Relaxed structures: P4/nmm BiOI(001) on P4/nmm LaOF(001)

1 cell of BiOI(001) on 1 of LaOF(001), with [010] along [100]; the film is strained by +1.6% and +1.6% in the plane and +1.1% along its normal. The learned potential PET-MAD placed the film on the substrate, for up to three pairs of terminations. DFT then relaxed up to 6 Å on each side of the interface, with the rest of the substrate held and the rest of the film rigid, and the same atoms of each slab alone.

The interface (4 Bi, 8 F, 4 I, 8 La and 12 O atoms), relaxed in r2SCAN+rVV10:
36
Lattice="4.0587 0 0 0 4.0587 0 0 0 53.76" pbc="T T F"
F 0.025 4.056 6.989
La 4.057 2.022 8.345
O 2.029 2.029 9.5
O 4.058 0.001 9.74
La 2.024 4.058 10.879
F 0 0 12.54
F 2.029 2.029 12.54
La 0 2.029 14.184
O 0 0 15.438
O 2.029 2.029 15.438
La 2.029 0 16.693
F 0 0 18.337
F 2.029 2.029 18.337
La 0 2.029 19.981
O 0 0 21.236
O 2.029 2.029 21.236
La 2.029 0 22.49
F 0 0 24.134
F 2.029 2.029 24.134
La 0 2.031 25.787
O 2.03 2.031 26.942
O 0 0.001 27.157
La 2.03 0.002 28.313
F 2.031 2.032 29.701
I 0.002 0.005 31.399
Bi 2.031 2.036 33.132
O 2.03 0.006 34.325
O 0.002 2.036 34.328
Bi 0 0.006 35.516
I 2.03 2.036 37.344
I 0.001 0.009 40.627
Bi 2.029 2.038 42.459
O 2.031 0.006 43.652
O 0.001 2.037 43.654
Bi 4.053 0.005 44.844
I 2.035 2.04 46.677

The strained slab of P4/nmm BiOI(001) alone (4 Bi, 4 I and 4 O atoms), relaxed in r2SCAN+rVV10:
12
Lattice="4.0587 0 0 0 4.0587 0 0 0 28.8" pbc="T T F"
I 0.008 0.015 6.71
Bi 2.021 2.044 8.545
O 2.03 0.015 9.737
O 0.003 2.044 9.734
Bi 0 0.016 10.93
I 2.03 2.046 12.758
I 0.001 0.019 16.04
Bi 2.029 2.048 17.873
O 2.031 0.016 19.065
O 0.001 2.047 19.068
Bi 4.053 0.015 20.257
I 2.035 2.05 22.09
